Relaxed surfaces of Mn8Si2B3 (Pmmn)

Miller indices refer to the conventional cell with roughly a = 2.9 Å, b = 15.0 Å, c = 6.1 Å. A slab's termination, or an adsorbate's site, needn't be the most stable one. Unless it was free, the lattice is the bulk crystal's, which may come from another functional.

A (001) slab with Mn6Si8 beyond the crystal's formula (24 B, 70 Mn and 24 Si atoms, net moment 23.4 μB), relaxed in r2SCAN:
118
Lattice="6.0284 0 0 0 15.2289 0 0 0 28.8833" pbc="T T F"
Mn 5.235 0.622 7.507
Mn 5.282 3.657 8.043
Mn 2.244 4.021 8.049
Si 1.986 9.445 8.009
Si 5.577 9.455 7.998
Si 2.566 13.393 8.049
Si 5.056 13.423 7.974
Si 0.989 1.918 8.479
Si 3.519 1.935 8.52
Si 0.58 5.746 8.527
Si 3.948 5.712 8.487
Mn 3.786 11.214 8.453
Mn 0.771 11.625 8.507
Mn 3.787 8.112 9.36
Mn 0.781 14.739 9.456
Mn 0.742 8.018 9.571
Mn 3.756 14.847 9.59
Mn 0.759 3.807 10.154
Mn 3.757 3.811 10.153
Mn 5.288 1.678 10.389
Mn 2.28 5.928 10.421
Mn 2.236 10.129 10.37
Mn 5.308 10.129 10.37
Mn 2.299 12.726 10.387
Mn 5.232 12.729 10.361
Mn 2.251 1.661 10.592
Mn 5.26 5.947 10.563
B 2.264 8.029 11.147
B 5.272 8.031 11.162
B 3.768 11.401 11.213
B 0.755 11.467 11.198
B 2.262 14.815 11.182
B 5.278 14.811 11.164
B 0.745 0.425 11.602
B 3.779 0.441 11.639
B 2.26 3.782 11.591
B 5.273 3.814 11.569
B 0.761 7.185 11.627
B 3.761 7.201 11.584
Mn 3.77 9.28 12.22
Mn 0.754 13.562 12.228
Mn 0.724 2.499 12.342
Mn 3.795 2.503 12.338
Mn 0.771 5.111 12.334
Mn 3.748 5.115 12.342
Mn 0.753 9.277 12.26
Mn 3.767 13.572 12.266
Mn 2.26 11.42 12.597
Mn 5.276 11.423 12.589
Mn 5.278 0.449 13.29
Mn 2.258 0.467 13.298
Mn 2.265 7.165 13.279
Mn 5.27 7.152 13.285
Mn 2.259 3.794 14.112
Mn 5.273 3.826 14.116
Si 2.278 9.518 14.183
Si 5.26 9.517 14.19
Si 2.245 13.321 14.19
Si 5.292 13.32 14.185
Si 0.737 1.909 14.698
Si 3.784 1.908 14.694
Si 0.769 5.712 14.694
Si 3.751 5.711 14.7
Mn 0.755 11.403 14.767
Mn 3.769 11.435 14.771
Mn 0.758 8.077 15.599
Mn 3.764 8.064 15.604
Mn 0.75 14.779 15.593
Mn 3.771 14.762 15.585
Mn 0.752 3.806 16.294
Mn 3.768 3.808 16.286
Mn 2.28 10.114 16.542
Mn 5.258 10.118 16.549
Mn 2.234 12.726 16.545
Mn 5.305 12.73 16.542
Mn 2.262 1.657 16.618
Mn 5.275 5.952 16.623
Mn 5.274 1.667 16.655
Mn 2.259 5.949 16.663
B 2.249 14.788 17.244
B 2.267 8.028 17.299
B 5.268 8.044 17.256
B 0.755 11.415 17.314
B 3.769 11.447 17.292
B 5.283 14.804 17.282
B 0.75 0.418 17.719
B 3.767 0.414 17.701
B 2.26 3.828 17.67
B 5.273 3.762 17.685
B 0.756 7.198 17.722
B 3.764 7.2 17.737
Mn 0.769 9.282 18.32
Mn 3.778 13.568 18.292
Mn 0.796 2.5 18.522
Mn 3.73 2.503 18.497
Mn 0.721 5.1 18.513
Mn 3.792 5.1 18.514
Mn 3.748 9.301 18.462
Mn 0.741 13.551 18.494
Mn 2.271 11.418 18.73
Mn 5.27 11.422 18.729
Mn 2.272 0.382 19.294
Mn 5.287 7.211 19.313
Mn 5.248 0.49 19.427
Mn 2.241 7.117 19.523
Mn 5.257 3.604 20.377
Mn 2.242 4.015 20.43
Si 2.08 9.517 20.397
Si 5.449 9.483 20.356
Si 2.509 13.294 20.363
Si 5.04 13.311 20.404
Si 3.463 1.836 20.835
Mn 3.785 11.208 20.834
Mn 0.746 11.572 20.84
Si 0.973 1.806 20.909
Si 0.452 5.774 20.885
Si 4.042 5.784 20.874
Mn 0.793 14.607 21.376

A (001) slab with Mn6Si8 beyond the crystal's formula (24 B, 70 Mn and 24 Si atoms, net moment 22.4 μB), relaxed in r2SCAN:
118
Lattice="3.0142 0 0 0 30.4578 0 0 0 28.8833" pbc="T T F"
Mn 2.261 0.441 7.396
Mn 2.261 3.901 8.026
Si 2.261 9.435 8.004
Si 2.261 13.432 8.012
Si 2.261 24.62 8.037
Si 2.261 28.58 8.003
Mn 2.261 19.049 8.079
Si 0.754 1.978 8.531
Si 0.754 5.784 8.492
Mn 0.754 11.433 8.508
Si 0.754 17.129 8.52
Si 0.754 20.964 8.533
Mn 0.754 26.595 8.541
Mn 0.754 8.079 9.478
Mn 0.754 14.805 9.47
Mn 0.754 23.275 9.502
Mn 0.754 30.022 9.534
Mn 0.754 3.821 10.136
Mn 0.754 19.041 10.186
Mn 2.261 10.134 10.367
Mn 2.261 12.734 10.37
Mn 2.261 25.338 10.401
Mn 2.261 27.941 10.373
Mn 2.261 1.648 10.481
Mn 2.261 5.936 10.479
Mn 2.261 16.923 10.509
Mn 2.261 21.159 10.521
B 2.261 8.033 11.14
B 0.754 11.432 11.193
B 2.261 14.826 11.151
B 2.261 23.25 11.174
B 0.754 26.652 11.205
B 2.261 30.027 11.169
B 0.754 0.423 11.615
B 2.261 3.793 11.555
B 0.754 7.193 11.592
B 0.754 15.662 11.609
B 2.261 19.04 11.613
B 0.754 22.414 11.631
Mn 0.754 9.281 12.22
Mn 0.754 13.574 12.228
Mn 0.754 28.785 12.249
Mn 0.754 2.495 12.322
Mn 0.754 5.111 12.322
Mn 0.754 24.502 12.26
Mn 0.754 17.727 12.355
Mn 0.754 20.347 12.364
Mn 2.261 11.428 12.589
Mn 2.261 26.648 12.606
Mn 2.261 0.456 13.286
Mn 2.261 7.156 13.262
Mn 2.261 15.688 13.284
Mn 2.261 22.386 13.304
Mn 2.261 3.807 14.099
Mn 2.261 19.034 14.127
Si 2.261 9.52 14.166
Si 2.261 13.33 14.176
Si 2.261 24.747 14.203
Si 2.261 28.55 14.196
Si 0.754 1.908 14.687
Si 0.754 5.711 14.68
Si 0.754 17.128 14.708
Si 0.754 20.938 14.717
Mn 0.754 11.424 14.757
Mn 0.754 26.651 14.785
Mn 0.754 8.072 15.58
Mn 0.754 14.77 15.6
Mn 0.754 23.301 15.621
Mn 0.754 30.002 15.598
Mn 0.754 3.81 16.277
Mn 0.754 19.03 16.295
Mn 2.261 10.111 16.519
Mn 2.261 12.73 16.528
Mn 2.261 1.673 16.635
Mn 2.261 5.956 16.624
Mn 2.261 25.347 16.562
Mn 2.261 27.962 16.561
Mn 2.261 16.884 16.655
Mn 2.261 21.176 16.663
B 2.261 8.043 17.253
B 0.754 11.418 17.27
B 2.261 14.796 17.275
B 2.261 23.265 17.291
B 0.754 26.665 17.328
B 2.261 30.034 17.268
B 0.754 0.431 17.715
B 2.261 3.806 17.679
B 0.754 7.208 17.709
B 0.754 15.632 17.733
B 2.261 19.026 17.69
B 0.754 22.425 17.743
Mn 0.754 9.299 18.362
Mn 0.754 13.535 18.375
Mn 0.754 24.522 18.405
Mn 0.754 28.81 18.402
Mn 0.754 2.517 18.51
Mn 0.754 5.119 18.483
Mn 0.754 17.723 18.513
Mn 0.754 20.324 18.516
Mn 2.261 11.416 18.697
Mn 2.261 26.637 18.747
Mn 2.261 0.436 19.35
Mn 2.261 7.183 19.381
Mn 2.261 15.653 19.413
Mn 2.261 22.379 19.405
Mn 2.261 3.863 20.342
Si 2.261 9.494 20.35
Si 2.261 13.328 20.363
Mn 2.261 19.024 20.376
Si 2.261 24.674 20.391
Si 2.261 28.48 20.352
Si 0.754 5.838 20.846
Mn 0.754 11.409 20.804
Si 0.754 1.878 20.881
Si 0.754 17.026 20.872
Si 0.754 21.023 20.879
Mn 0.754 26.557 20.857
Mn 0.754 30.017 21.487

A (001) slab with Mn4Si6 beyond the crystal's formula (24 B, 68 Mn and 22 Si atoms, net moment 17.7 μB), relaxed in r2SCAN:
114
Lattice="6.0284 0 0 0 15.2289 0 0 0 27.2547" pbc="T T F"
Mn 5.268 3.692 7.249
Si 2.55 13.437 7.183
Si 4.999 13.486 7.198
Mn 2.272 3.862 7.251
Si 5.601 9.517 7.264
Mn 0.714 11.705 7.614
Si 0.858 1.891 7.678
Si 3.673 1.855 7.725
Si 0.632 5.689 7.7
Si 3.895 5.692 7.68
Mn 3.851 11.314 7.709
Mn 3.887 8.071 8.615
Mn 0.771 14.752 8.564
Mn 0.699 7.976 8.702
Mn 3.746 14.831 8.782
Mn 0.753 3.803 9.357
Mn 3.77 3.801 9.357
Mn 2.214 10.119 9.479
Mn 2.281 12.719 9.542
Mn 5.294 1.685 9.647
Mn 2.28 5.928 9.627
Mn 5.302 10.132 9.557
Mn 5.256 12.738 9.568
Mn 2.243 1.678 9.729
Mn 5.272 5.932 9.743
B 2.27 8.027 10.298
B 5.275 14.823 10.346
B 5.283 8.027 10.363
B 0.745 11.45 10.413
B 3.771 11.401 10.383
B 2.254 14.819 10.351
B 0.748 0.422 10.782
B 3.77 0.437 10.825
B 2.261 3.788 10.782
B 5.277 3.815 10.785
B 0.772 7.181 10.803
B 3.763 7.197 10.783
Mn 0.755 9.274 11.424
Mn 3.765 9.28 11.401
Mn 0.755 13.57 11.41
Mn 3.761 13.569 11.444
Mn 0.741 2.497 11.542
Mn 3.782 2.503 11.536
Mn 0.776 5.116 11.531
Mn 3.752 5.119 11.534
Mn 2.262 11.415 11.76
Mn 5.268 11.421 11.783
Mn 2.258 0.461 12.475
Mn 5.276 0.452 12.47
Mn 2.267 7.166 12.465
Mn 5.276 7.151 12.472
Mn 2.261 3.797 13.308
Mn 5.277 3.818 13.306
Si 2.27 9.519 13.361
Si 5.263 9.513 13.365
Si 2.247 13.323 13.367
Si 5.286 13.327 13.362
Si 0.743 1.902 13.892
Si 3.781 1.906 13.887
Si 0.766 5.716 13.89
Si 3.758 5.71 13.894
Mn 0.751 11.41 13.948
Mn 3.767 11.432 13.947
Mn 0.753 8.077 14.782
Mn 3.761 8.063 14.79
Mn 0.752 14.776 14.785
Mn 3.771 14.768 14.779
Mn 0.761 3.808 15.472
Mn 3.766 3.814 15.494
Mn 2.277 10.11 15.721
Mn 5.253 10.113 15.723
Mn 2.247 12.726 15.719
Mn 5.288 12.732 15.713
Mn 2.267 1.659 15.811
Mn 5.273 1.659 15.844
Mn 5.273 5.955 15.831
Mn 2.264 5.949 15.853
B 2.258 14.792 16.43
B 2.265 8.032 16.472
B 5.256 8.048 16.452
B 0.752 11.414 16.469
B 3.767 11.441 16.473
B 5.28 14.807 16.473
B 5.283 3.779 16.841
B 0.754 0.406 16.908
B 3.774 0.41 16.903
B 2.257 3.828 16.872
B 0.745 7.202 16.892
B 3.759 7.202 16.957
Mn 0.757 9.297 17.512
Mn 3.786 13.551 17.526
Mn 3.749 9.301 17.628
Mn 0.735 13.544 17.608
Mn 0.773 2.491 17.687
Mn 3.747 2.51 17.713
Mn 0.727 5.097 17.697
Mn 3.814 5.11 17.776
Mn 2.259 11.428 17.898
Mn 5.275 11.426 17.898
Mn 2.283 0.398 18.473
Mn 2.142 7.158 18.64
Mn 5.329 7.253 18.552
Mn 5.257 0.476 18.691
Mn 2.178 3.915 19.546
Si 2.356 13.374 19.53
Mn 5.315 3.524 19.64
Si 2.133 9.537 19.575
Si 5.397 9.54 19.555
Si 5.171 13.338 19.577
Si 0.427 5.712 19.991
Mn 3.756 11.367 20.003
Mn 0.76 11.536 20.006
Si 1.029 1.743 20.057
Si 3.478 1.792 20.072

A (001) slab with Mn6Si6 beyond the crystal's formula (24 B, 70 Mn and 22 Si atoms, net moment 24.9 μB), relaxed in r2SCAN:
116
Lattice="6.0284 0 0 0 15.2289 0 0 0 28.8833" pbc="T T F"
Mn 5.255 0.603 7.509
Mn 5.283 3.653 8.04
Si 2.002 9.498 7.993
Si 5.561 9.477 7.987
Mn 2.246 4.021 8.051
Si 5.164 13.477 8.056
Si 0.991 1.903 8.473
Si 3.52 1.92 8.484
Si 0.578 5.745 8.513
Si 3.955 5.712 8.477
Mn 3.812 11.322 8.476
Mn 0.723 11.61 8.569
Mn 3.78 8.116 9.352
Mn 0.752 8.038 9.55
Mn 0.712 14.759 9.53
Mn 3.784 14.819 9.56
Mn 0.761 3.802 10.147
Mn 3.757 3.803 10.145
Mn 5.277 1.679 10.392
Mn 2.281 5.923 10.412
Mn 2.248 10.143 10.359
Mn 5.295 10.133 10.374
Mn 2.302 12.729 10.378
Mn 5.238 12.734 10.386
Mn 2.254 1.667 10.583
Mn 5.262 5.947 10.555
B 2.267 8.03 11.138
B 5.274 8.033 11.153
B 3.78 11.416 11.231
B 0.747 11.475 11.194
B 2.257 14.812 11.16
B 5.269 14.811 11.191
B 0.747 0.427 11.618
B 3.768 0.436 11.631
B 2.26 3.791 11.591
B 5.273 3.81 11.561
B 0.761 7.19 11.615
B 3.763 7.201 11.577
Mn 3.769 9.28 12.223
Mn 0.752 13.563 12.237
Mn 0.729 2.501 12.337
Mn 3.789 2.502 12.336
Mn 0.768 5.115 12.329
Mn 3.752 5.117 12.334
Mn 0.757 9.28 12.254
Mn 3.768 13.569 12.267
Mn 2.259 11.424 12.592
Mn 5.282 11.42 12.606
Mn 2.257 0.465 13.299
Mn 5.276 0.453 13.289
Mn 2.265 7.164 13.272
Mn 5.271 7.154 13.275
Mn 2.258 3.801 14.108
Mn 5.274 3.825 14.111
Si 2.274 9.516 14.186
Si 5.265 9.512 14.193
Si 2.246 13.315 14.192
Si 5.291 13.32 14.189
Si 0.738 1.909 14.694
Si 3.782 1.914 14.691
Si 0.763 5.717 14.691
Si 3.755 5.713 14.698
Mn 0.754 11.404 14.772
Mn 3.77 11.428 14.775
Mn 0.757 8.074 15.609
Mn 3.764 8.065 15.612
Mn 0.753 14.776 15.594
Mn 3.772 14.764 15.585
Mn 0.747 3.809 16.278
Mn 3.77 3.805 16.292
Mn 2.276 10.112 16.549
Mn 2.239 12.727 16.548
Mn 5.3 12.728 16.546
Mn 2.26 1.659 16.616
Mn 5.276 1.666 16.647
Mn 5.272 5.949 16.63
Mn 5.26 10.114 16.555
Mn 2.26 5.949 16.66
B 2.265 8.027 17.306
B 5.267 8.039 17.269
B 0.755 11.419 17.322
B 3.768 11.438 17.293
B 2.261 14.793 17.252
B 5.282 14.802 17.265
B 0.76 0.418 17.693
B 3.771 0.417 17.723
B 2.249 3.813 17.652
B 5.282 3.754 17.69
B 0.754 7.196 17.731
B 3.762 7.199 17.745
Mn 0.766 9.282 18.329
Mn 3.774 13.562 18.301
Mn 0.791 2.495 18.498
Mn 3.726 2.5 18.505
Mn 0.733 5.096 18.509
Mn 3.78 5.086 18.524
Mn 3.747 9.306 18.471
Mn 0.751 13.549 18.491
Mn 2.272 11.426 18.738
Mn 5.267 11.427 18.736
Mn 2.245 0.41 19.323
Mn 5.276 7.191 19.333
Mn 5.317 0.47 19.353
Mn 2.249 7.113 19.531
Mn 5.305 3.619 20.315
Mn 2.216 3.906 20.407
Si 2.074 9.517 20.406
Si 5.451 9.484 20.37
Si 2.509 13.309 20.4
Si 5.037 13.326 20.411
Si 0.864 1.752 20.828
Mn 3.783 11.208 20.833
Mn 0.745 11.576 20.843
Si 4.026 5.731 20.89
Si 0.468 5.752 20.896
Mn 0.774 14.626 21.375

A (001) slab with Mn8Si8 beyond the crystal's formula (24 B, 72 Mn and 24 Si atoms, net moment 29.8 μB), relaxed in r2SCAN:
120
Lattice="3.0142 0 0 0 30.4578 0 0 0 28.8833" pbc="T T F"
Mn 2.261 0.392 7.379
Mn 2.261 7.195 7.354
Mn 2.261 3.791 7.99
Si 2.261 9.506 7.965
Si 2.261 13.471 8.012
Si 2.261 28.547 8.009
Mn 2.261 19.055 8.094
Si 2.261 24.606 8.06
Si 0.754 1.912 8.528
Si 0.754 5.675 8.511
Mn 0.754 11.49 8.508
Si 0.754 17.135 8.53
Si 0.754 20.968 8.548
Mn 0.754 26.574 8.558
Mn 0.754 8.057 9.501
Mn 0.754 14.817 9.481
Mn 0.754 23.27 9.525
Mn 0.754 29.997 9.535
Mn 0.754 3.798 10.104
Mn 0.754 19.045 10.199
Mn 2.261 10.139 10.338
Mn 2.261 12.747 10.368
Mn 2.261 25.329 10.42
Mn 2.261 27.926 10.387
Mn 2.261 1.635 10.47
Mn 2.261 5.965 10.453
Mn 2.261 16.929 10.518
Mn 2.261 21.159 10.535
B 2.261 8.047 11.133
B 0.754 11.429 11.165
B 2.261 14.833 11.155
B 2.261 23.247 11.193
B 0.754 26.641 11.225
B 2.261 30.017 11.169
B 2.261 3.803 11.512
B 0.754 0.415 11.613
B 0.754 7.192 11.583
B 0.754 15.667 11.616
B 2.261 19.041 11.625
B 0.754 22.41 11.649
Mn 0.754 9.288 12.211
Mn 0.754 13.575 12.23
Mn 0.754 2.497 12.304
Mn 0.754 5.113 12.293
Mn 0.754 24.499 12.279
Mn 0.754 28.781 12.257
Mn 0.754 17.73 12.366
Mn 0.754 20.346 12.378
Mn 2.261 11.43 12.566
Mn 2.261 26.642 12.626
Mn 2.261 0.453 13.281
Mn 2.261 7.16 13.25
Mn 2.261 15.689 13.287
Mn 2.261 22.385 13.32
Mn 2.261 3.809 14.077
Mn 2.261 19.034 14.143
Si 2.261 9.524 14.153
Si 2.261 13.328 14.17
Si 2.261 24.745 14.225
Si 2.261 28.548 14.207
Si 0.754 1.909 14.676
Si 0.754 5.713 14.659
Mn 0.754 11.424 14.74
Si 0.754 17.13 14.714
Si 0.754 20.934 14.731
Mn 0.754 26.649 14.806
Mn 0.754 8.073 15.563
Mn 0.754 14.769 15.596
Mn 0.754 23.298 15.633
Mn 0.754 30.005 15.602
Mn 0.754 3.815 16.257
Mn 0.754 19.028 16.318
Mn 2.261 10.112 16.506
Mn 2.261 12.728 16.517
Mn 2.261 1.676 16.627
Mn 2.261 5.958 16.604
Mn 2.261 25.345 16.59
Mn 2.261 27.961 16.579
Mn 2.261 16.883 16.653
Mn 2.261 21.17 16.673
B 2.261 8.048 17.234
B 0.754 11.417 17.258
B 2.261 14.79 17.267
B 2.261 23.265 17.3
B 2.261 30.043 17.27
B 0.754 26.655 17.372
B 0.754 0.441 17.714
B 2.261 3.817 17.658
B 0.754 7.211 17.69
B 0.754 15.625 17.729
B 2.261 19.029 17.718
B 0.754 22.411 17.75
Mn 0.754 9.299 18.348
Mn 0.754 13.529 18.365
Mn 0.754 24.493 18.431
Mn 0.754 28.823 18.413
Mn 0.754 2.532 18.496
Mn 0.754 5.129 18.463
Mn 0.754 17.711 18.515
Mn 0.754 20.319 18.545
Mn 2.261 11.413 18.684
Mn 2.261 26.66 18.78
Mn 2.261 0.461 19.348
Mn 2.261 7.188 19.359
Mn 2.261 15.641 19.402
Mn 2.261 22.4 19.383
Mn 2.261 3.884 20.325
Si 2.261 9.489 20.336
Si 2.261 13.323 20.353
Mn 2.261 18.967 20.375
Si 2.261 24.783 20.373
Si 2.261 28.545 20.355
Si 0.754 5.852 20.823
Mn 0.754 11.403 20.79
Si 0.754 1.911 20.874
Si 0.754 16.987 20.871
Si 0.754 20.952 20.918
Mn 0.754 26.667 20.893
Mn 0.754 23.263 21.529
Mn 0.754 30.066 21.504

A (001) slab with Mn4Si4 beyond the crystal's formula (12 B, 36 Mn and 12 Si atoms, net moment 15 μB), relaxed in r2SCAN:
60
Lattice="3.0142 0 0 0 15.2289 0 0 0 28.8833" pbc="T T F"
Mn 2.261 0.455 7.396
Mn 2.261 3.91 8.039
Si 2.261 9.405 8.026
Si 2.261 13.366 7.999
Si 0.754 1.988 8.539
Si 0.754 5.791 8.51
Mn 0.754 11.382 8.534
Mn 0.754 8.073 9.506
Mn 0.754 14.805 9.531
Mn 0.754 3.827 10.15
Mn 2.261 10.124 10.392
Mn 2.261 12.724 10.369
Mn 2.261 1.655 10.486
Mn 2.261 5.937 10.496
B 2.261 8.029 11.163
B 0.754 11.434 11.198
B 2.261 14.806 11.167
B 0.754 0.429 11.618
B 2.261 3.799 11.569
B 0.754 7.192 11.615
Mn 0.754 9.281 12.247
Mn 0.754 13.562 12.245
Mn 0.754 2.497 12.329
Mn 0.754 5.113 12.337
Mn 2.261 11.426 12.599
Mn 2.261 0.456 13.288
Mn 2.261 7.157 13.283
Mn 2.261 3.805 14.108
Si 2.261 9.521 14.189
Si 2.261 13.324 14.192
Si 0.754 1.905 14.691
Si 0.754 5.708 14.695
Mn 0.754 11.424 14.775
Mn 0.754 8.072 15.6
Mn 0.754 14.773 15.596
Mn 0.754 3.803 16.285
Mn 2.261 10.116 16.546
Mn 2.261 1.667 16.638
Mn 2.261 5.948 16.636
Mn 2.261 12.732 16.554
B 2.261 8.037 17.268
B 0.754 11.43 17.314
B 2.261 14.8 17.265
B 0.754 0.423 17.716
B 2.261 3.795 17.685
B 0.754 7.199 17.721
Mn 0.754 9.292 18.387
Mn 0.754 13.574 18.397
Mn 0.754 2.505 18.514
Mn 0.754 5.105 18.492
Mn 2.261 11.402 18.734
Mn 2.261 0.424 19.352
Mn 2.261 7.156 19.377
Mn 2.261 3.847 20.35
Si 2.261 13.241 20.345
Si 2.261 9.438 20.374
Mn 0.754 11.319 20.844
Si 0.754 1.863 20.884
Si 0.754 5.824 20.857
Mn 0.754 14.773 21.487

A (001) slab with Mn6Si6 beyond the crystal's formula (24 B, 70 Mn and 22 Si atoms, net moment 25.5 μB), relaxed in r2SCAN:
116
Lattice="3.0142 0 0 0 30.4578 0 0 0 28.8833" pbc="T T F"
Mn 2.261 0.434 7.39
Mn 2.261 3.846 8.004
Si 2.261 13.402 7.997
Si 2.261 24.623 8.039
Si 2.261 28.58 8.006
Mn 2.261 19.049 8.075
Si 0.754 1.949 8.545
Si 0.754 5.743 8.464
Mn 0.754 11.378 8.526
Si 0.754 17.127 8.511
Si 0.754 20.962 8.53
Mn 0.754 26.598 8.541
Mn 0.754 8.114 9.427
Mn 0.754 14.791 9.46
Mn 0.754 23.275 9.501
Mn 0.754 30.02 9.535
Mn 0.754 3.826 10.123
Mn 0.754 19.039 10.181
Mn 2.261 10.144 10.373
Mn 2.261 12.725 10.371
Mn 2.261 25.338 10.401
Mn 2.261 27.94 10.378
Mn 2.261 1.645 10.485
Mn 2.261 5.961 10.466
Mn 2.261 16.924 10.504
Mn 2.261 21.158 10.515
B 2.261 8.053 11.135
B 2.261 14.825 11.144
B 0.754 11.431 11.222
B 2.261 23.249 11.171
B 0.754 26.65 11.211
B 2.261 30.026 11.171
B 2.261 3.787 11.546
B 0.754 0.424 11.617
B 0.754 7.209 11.591
B 0.754 15.658 11.599
B 2.261 19.039 11.61
B 0.754 22.413 11.627
Mn 0.754 9.277 12.232
Mn 0.754 13.573 12.236
Mn 0.754 2.499 12.319
Mn 0.754 5.118 12.31
Mn 0.754 17.727 12.349
Mn 0.754 24.5 12.26
Mn 0.754 28.787 12.253
Mn 0.754 20.346 12.356
Mn 2.261 11.429 12.597
Mn 2.261 26.647 12.61
Mn 2.261 0.456 13.286
Mn 2.261 7.157 13.27
Mn 2.261 15.684 13.278
Mn 2.261 22.386 13.297
Mn 2.261 3.807 14.093
Mn 2.261 19.036 14.12
Si 2.261 9.518 14.173
Si 2.261 13.331 14.184
Si 2.261 24.745 14.205
Si 2.261 28.55 14.199
Si 0.754 1.908 14.685
Si 0.754 5.712 14.679
Si 0.754 17.126 14.699
Si 0.754 20.939 14.71
Mn 0.754 11.421 14.764
Mn 0.754 26.651 14.791
Mn 0.754 8.072 15.586
Mn 0.754 14.774 15.606
Mn 0.754 23.301 15.614
Mn 0.754 30.002 15.597
Mn 0.754 3.811 16.273
Mn 0.754 19.028 16.287
Mn 2.261 10.112 16.527
Mn 2.261 12.731 16.534
Mn 2.261 1.671 16.631
Mn 2.261 5.957 16.623
Mn 2.261 16.885 16.647
Mn 2.261 25.339 16.573
Mn 2.261 27.959 16.564
Mn 2.261 21.181 16.651
B 2.261 8.045 17.256
B 0.754 11.418 17.274
B 2.261 14.8 17.284
B 2.261 23.249 17.292
B 0.754 26.671 17.337
B 2.261 30.034 17.267
B 0.754 0.432 17.713
B 2.261 3.808 17.672
B 0.754 7.209 17.713
B 0.754 15.633 17.74
B 2.261 19.027 17.661
B 0.754 22.405 17.748
Mn 0.754 9.3 18.369
Mn 0.754 13.534 18.379
Mn 0.754 24.497 18.417
Mn 0.754 28.813 18.398
Mn 0.754 2.518 18.505
Mn 0.754 5.12 18.483
Mn 0.754 17.733 18.512
Mn 0.754 20.314 18.51
Mn 2.261 11.419 18.702
Mn 2.261 26.632 18.76
Mn 2.261 0.438 19.349
Mn 2.261 7.183 19.382
Mn 2.261 15.667 19.423
Mn 2.261 22.344 19.457
Mn 2.261 3.86 20.342
Si 2.261 28.509 20.338
Si 2.261 9.496 20.354
Si 2.261 13.331 20.372
Mn 2.261 19.079 20.357
Si 2.261 24.715 20.42
Si 0.754 5.835 20.845
Mn 0.754 11.409 20.808
Si 0.754 1.878 20.878
Si 0.754 17.056 20.887
Mn 0.754 26.612 20.879
Mn 0.754 30.024 21.493

A (001) slab with Mn4Si4 beyond the crystal's formula (24 B, 68 Mn and 20 Si atoms, net moment 21 μB), relaxed in r2SCAN:
112
Lattice="3.0142 0 0 0 30.4578 0 0 0 27.2547" pbc="T T F"
Mn 2.261 3.854 7.227
Si 2.261 9.426 7.205
Si 2.261 13.422 7.207
Mn 2.261 18.992 7.234
Si 0.754 1.925 7.664
Si 0.754 5.757 7.687
Mn 0.754 11.423 7.7
Si 0.754 17.088 7.695
Si 0.754 20.921 7.671
Mn 0.754 26.635 7.777
Mn 0.754 23.311 8.632
Mn 0.754 29.997 8.63
Mn 0.754 8.06 8.664
Mn 0.754 14.786 8.669
Mn 0.754 3.808 9.338
Mn 0.754 19.037 9.346
Mn 2.261 10.123 9.564
Mn 2.261 12.722 9.566
Mn 2.261 25.36 9.561
Mn 2.261 27.937 9.552
Mn 2.261 1.666 9.668
Mn 2.261 5.931 9.676
Mn 2.261 16.915 9.686
Mn 2.261 21.179 9.677
B 2.261 8.026 10.333
B 2.261 14.818 10.34
B 2.261 23.271 10.343
B 2.261 30.031 10.336
B 0.754 11.421 10.395
B 0.754 26.649 10.437
B 0.754 0.419 10.794
B 2.261 3.816 10.77
B 0.754 7.186 10.787
B 0.754 15.657 10.793
B 2.261 19.028 10.779
B 0.754 22.426 10.8
Mn 0.754 9.274 11.419
Mn 0.754 13.569 11.423
Mn 0.754 24.494 11.435
Mn 0.754 28.808 11.43
Mn 0.754 2.495 11.514
Mn 0.754 5.116 11.521
Mn 0.754 17.727 11.531
Mn 0.754 20.35 11.523
Mn 2.261 11.422 11.788
Mn 2.261 26.651 11.787
Mn 2.261 0.458 12.471
Mn 2.261 7.158 12.458
Mn 2.261 15.686 12.466
Mn 2.261 22.385 12.48
Mn 2.261 3.809 13.29
Mn 2.261 19.034 13.295
Si 2.261 9.517 13.367
Si 2.261 13.328 13.369
Si 2.261 24.743 13.377
Si 2.261 28.556 13.374
Si 0.754 1.901 13.881
Si 0.754 5.715 13.878
Si 0.754 17.13 13.885
Si 0.754 20.941 13.888
Mn 0.754 11.424 13.959
Mn 0.754 26.648 13.964
Mn 0.754 8.073 14.775
Mn 0.754 14.772 14.789
Mn 0.754 23.3 14.797
Mn 0.754 30 14.783
Mn 0.754 3.807 15.467
Mn 0.754 19.036 15.467
Mn 2.261 10.108 15.732
Mn 2.261 12.73 15.724
Mn 2.261 25.342 15.733
Mn 2.261 27.963 15.74
Mn 2.261 1.649 15.825
Mn 2.261 5.964 15.82
Mn 2.261 16.889 15.832
Mn 2.261 21.184 15.835
B 2.261 8.032 16.455
B 0.754 11.43 16.476
B 2.261 14.801 16.462
B 2.261 23.271 16.467
B 0.754 26.642 16.485
B 2.261 30.039 16.46
B 2.261 3.809 16.818
B 0.754 0.427 16.919
B 0.754 7.187 16.912
B 0.754 15.64 16.915
B 2.261 19.036 16.86
B 0.754 22.431 16.922
Mn 0.754 9.279 17.577
Mn 0.754 13.543 17.569
Mn 0.754 24.527 17.579
Mn 0.754 28.792 17.586
Mn 0.754 2.52 17.702
Mn 0.754 5.097 17.694
Mn 0.754 17.736 17.688
Mn 0.754 20.335 17.69
Mn 2.261 11.421 17.909
Mn 2.261 26.65 17.917
Mn 2.261 0.461 18.625
Mn 2.261 7.147 18.623
Mn 2.261 15.672 18.586
Mn 2.261 22.398 18.591
Mn 2.261 3.823 19.478
Si 2.261 9.537 19.584
Si 2.261 13.369 19.559
Mn 2.261 19.035 19.555
Si 2.261 24.701 19.568
Si 2.261 28.533 19.591
Mn 0.754 11.466 20.02
Si 0.754 17.036 20.048
Si 0.754 21.032 20.05
Mn 0.754 26.604 20.027
